Relaxed structures: Zr(0001) on Sr-ended SrHfO3(101) (orthorhombic perovskite structure)

The metal film is strained to fit the substrate, and the learned potential PET-MAD placed it. DFT then relaxed the substrate's upper half and the film's two nearest planes, with the rest of the film rigid.

The strained film alone (60 Zr atoms), relaxed in r2SCAN+rVV10:
60
Lattice="-8.1563 8.1393 0 -8.1563 -8.1393 0 0 0 32.2327" pbc="T T F"
Zr -8.21 -5.702 18.884
Zr -10.874 -4.086 18.899
Zr -5.443 -4.075 18.916
Zr -13.635 -2.429 18.861
Zr -8.178 -2.441 18.883
Zr -2.758 -2.426 18.892
Zr -10.923 -0.834 18.884
Zr -5.467 -0.836 18.855
Zr -13.594 0.798 18.881
Zr -8.17 0.815 18.895
Zr -2.732 0.81 18.878
Zr -10.902 2.42 18.88
Zr -5.479 2.424 18.917
Zr -8.167 4.059 18.882
Zr -8.174 7.304 18.887
Zr -7.383 -7.337 21.32
Zr -10.12 -5.729 21.337
Zr -7.4 -4.096 21.326
Zr -10.095 -2.451 21.338
Zr -4.673 -2.444 21.342
Zr -12.831 -0.842 21.333
Zr -7.371 -0.83 21.33
Zr -1.94 -0.824 21.337
Zr -10.107 0.783 21.332
Zr -4.665 0.771 21.324
Zr -12.815 2.414 21.339
Zr -7.399 2.426 21.344
Zr -10.115 4.055 21.31
Zr -4.673 4.073 21.32
Zr -7.386 5.674 21.329
Zr -8.086 -5.719 24.005
Zr -10.805 -4.091 24.005
Zr -5.367 -4.091 24.005
Zr -13.524 -2.463 24.005
Zr -8.086 -2.463 24.005
Zr -2.649 -2.463 24.005
Zr -10.805 -0.835 24.005
Zr -5.367 -0.835 24.005
Zr -13.524 0.793 24.005
Zr -8.086 0.793 24.005
Zr -2.649 0.793 24.005
Zr -10.805 2.42 24.005
Zr -5.367 2.42 24.005
Zr -8.086 4.048 24.005
Zr -8.086 7.304 24.005
Zr -9.899 -5.719 26.574
Zr -7.18 -4.091 26.574
Zr -9.899 -2.463 26.574
Zr -4.461 -2.463 26.574
Zr -12.617 -0.835 26.574
Zr -7.18 -0.835 26.574
Zr -1.742 -0.835 26.574
Zr -15.336 0.793 26.574
Zr -9.899 0.793 26.574
Zr -4.461 0.793 26.574
Zr -12.617 2.42 26.574
Zr -7.18 2.42 26.574
Zr -9.899 4.048 26.574
Zr -4.461 4.048 26.574
Zr -7.18 5.676 26.574

The substrate's slab alone (24 Hf, 72 O and 24 Sr atoms), relaxed in r2SCAN+rVV10:
120
Lattice="-8.1563 8.1393 0 -8.1563 -8.1393 0 0 0 32.2327" pbc="T T F"
O -6.122 -6.101 5.5
O -6.122 2.038 5.5
O -10.022 -2.032 5.634
O -10.022 6.107 5.634
O -12.189 -4.011 5.71
O -4.033 -4.011 5.71
O -12.189 -0.052 5.711
O -4.033 -0.052 5.711
Hf -6.05 -4.127 5.914
Hf -10.172 -4.036 5.939
Hf -10.172 -0.028 5.939
Hf -2.015 -0.028 5.939
Hf -14.206 0.064 5.914
Hf -6.05 0.064 5.914
Hf -6.05 4.012 5.914
Hf -10.172 4.103 5.939
O -8.111 -8.092 6.132
O -10.167 -6.102 6.119
O -8.111 -4.111 6.132
O -6.13 -2.032 6.062
O -8.111 0.047 6.132
O -10.167 2.037 6.119
O -8.111 4.029 6.132
O -6.13 6.108 6.062
Sr -12.261 -2.033 7.646
Sr -4.105 -2.033 7.646
Sr -8.143 -2.033 7.68
Sr -8.143 6.106 7.68
Sr -8.049 -6.101 7.774
O -5.843 -4.383 7.849
O -14 0.319 7.849
O -5.844 0.319 7.849
Sr -8.049 2.038 7.774
O -5.843 3.756 7.849
O -10.411 -3.78 7.866
O -10.41 -0.288 7.866
O -2.254 -0.288 7.866
Sr -12.064 2.037 7.86
Sr -3.907 2.037 7.86
O -10.411 4.36 7.866
O -9.921 -6.104 9.518
O -9.921 2.035 9.518
O -13.878 -2.034 9.631
O -5.722 -2.034 9.631
O -8.105 -3.754 9.659
O -8.106 -0.316 9.66
O -8.105 4.385 9.659
O -8.106 7.824 9.66
Hf -10.134 -4.076 9.923
Hf -6.074 -4.074 9.915
Hf -14.231 0.005 9.916
Hf -10.134 0.008 9.923
Hf -6.075 0.005 9.916
Hf -1.977 0.008 9.923
Hf -10.134 4.063 9.923
Hf -6.074 4.066 9.915
O -6.416 -6.104 10.115
O -6.416 2.035 10.115
O -10.372 -2.035 10.237
O -2.215 -2.035 10.237
O -12.185 0.301 10.154
O -4.029 0.302 10.154
O -12.185 3.768 10.154
O -4.029 3.768 10.154
Sr -12.3 -2.034 11.825
Sr -8.174 -2.035 11.783
Sr -4.144 -2.034 11.825
Sr -8.174 6.105 11.783
O -9.904 -4.384 11.934
O -6.29 -3.768 11.94
O -14.447 -0.301 11.941
O -6.291 -0.301 11.941
O -9.904 0.316 11.934
O -1.747 0.316 11.934
O -9.904 3.755 11.934
O -6.29 4.372 11.94
Sr -12.066 2.035 11.977
Sr -3.909 2.035 11.977
Sr -8.016 -6.104 12.051
Sr -8.016 2.035 12.051
O -9.741 -2.034 13.735
O -13.914 2.036 13.694
O -5.757 2.035 13.694
O -9.741 6.105 13.735
O -12.177 -3.692 13.787
O -4.02 -3.692 13.787
O -12.176 -0.376 13.787
O -4.02 -0.376 13.787
Hf -10.142 -4.082 14.013
Hf -6.056 -4.048 14.027
Hf -14.213 -0.021 14.027
Hf -10.142 0.013 14.013
Hf -6.056 -0.021 14.027
Hf -1.986 0.013 14.013
Hf -10.142 4.058 14.013
Hf -6.056 4.092 14.027
O -8.094 -7.766 14.178
O -8.094 -4.441 14.178
O -8.094 0.373 14.178
O -10.564 2.035 14.175
O -2.408 2.035 14.175
O -8.094 3.698 14.178
O -6.368 -2.034 14.372
O -6.368 6.105 14.372
Sr -12.159 -2.034 15.809
Sr -8.392 -2.034 15.838
Sr -4.003 -2.034 15.809
Sr -8.392 6.105 15.838
Sr -12.252 2.036 15.936
Sr -4.096 2.036 15.936
Sr -7.787 -6.104 15.951
O -5.875 -4.416 16.026
O -10.268 -3.737 16.007
O -10.268 -0.331 16.007
O -2.112 -0.331 16.007
O -14.031 0.348 16.026
O -5.875 0.348 16.026
Sr -7.787 2.035 15.951
O -5.875 3.724 16.026
O -10.268 4.402 16.007

The strained film alone (60 Zr atoms), relaxed in r2SCAN+rVV10:
60
Lattice="-8.1563 8.1393 0 -8.1563 -8.1393 0 0 0 32.2327" pbc="T T F"
Zr -7.955 -5.711 18.275
Zr -10.674 -4.083 18.275
Zr -5.237 -4.083 18.275
Zr -13.393 -2.455 18.275
Zr -7.955 -2.455 18.275
Zr -2.518 -2.455 18.275
Zr -10.674 -0.827 18.275
Zr -5.237 -0.827 18.275
Zr -13.393 0.801 18.275
Zr -7.955 0.801 18.275
Zr -2.518 0.801 18.275
Zr -10.674 2.429 18.275
Zr -5.237 2.429 18.275
Zr -7.955 4.057 18.275
Zr -7.955 7.312 18.275
Zr -9.846 -5.708 20.718
Zr -7.127 -4.08 20.718
Zr -9.846 -2.452 20.718
Zr -4.408 -2.452 20.718
Zr -12.565 -0.824 20.718
Zr -7.127 -0.824 20.718
Zr -1.689 -0.824 20.718
Zr -15.283 0.804 20.718
Zr -9.846 0.804 20.718
Zr -4.408 0.804 20.718
Zr -12.565 2.432 20.718
Zr -7.127 2.432 20.718
Zr -9.846 4.06 20.718
Zr -4.408 4.059 20.718
Zr -7.127 5.687 20.718
Zr -7.881 -5.701 23.396
Zr -10.6 -4.074 23.396
Zr -5.162 -4.074 23.396
Zr -13.319 -2.446 23.396
Zr -7.881 -2.446 23.396
Zr -10.6 -0.818 23.396
Zr -5.162 -0.818 23.396
Zr -13.319 0.81 23.396
Zr -7.881 0.81 23.396
Zr -2.444 0.81 23.396
Zr -10.6 2.438 23.396
Zr -5.162 2.438 23.396
Zr -7.881 4.066 23.396
Zr -10.6 5.694 23.396
Zr -7.881 7.321 23.396
Zr -9.694 -5.701 25.965
Zr -6.975 -4.074 25.965
Zr -9.694 -2.446 25.965
Zr -4.256 -2.446 25.965
Zr -12.412 -0.818 25.965
Zr -6.975 -0.818 25.965
Zr -1.537 -0.818 25.965
Zr -15.131 0.81 25.965
Zr -9.694 0.81 25.965
Zr -4.256 0.81 25.965
Zr -12.412 2.438 25.965
Zr -6.975 2.438 25.965
Zr -9.694 4.066 25.965
Zr -4.256 4.066 25.965
Zr -6.975 5.694 25.965
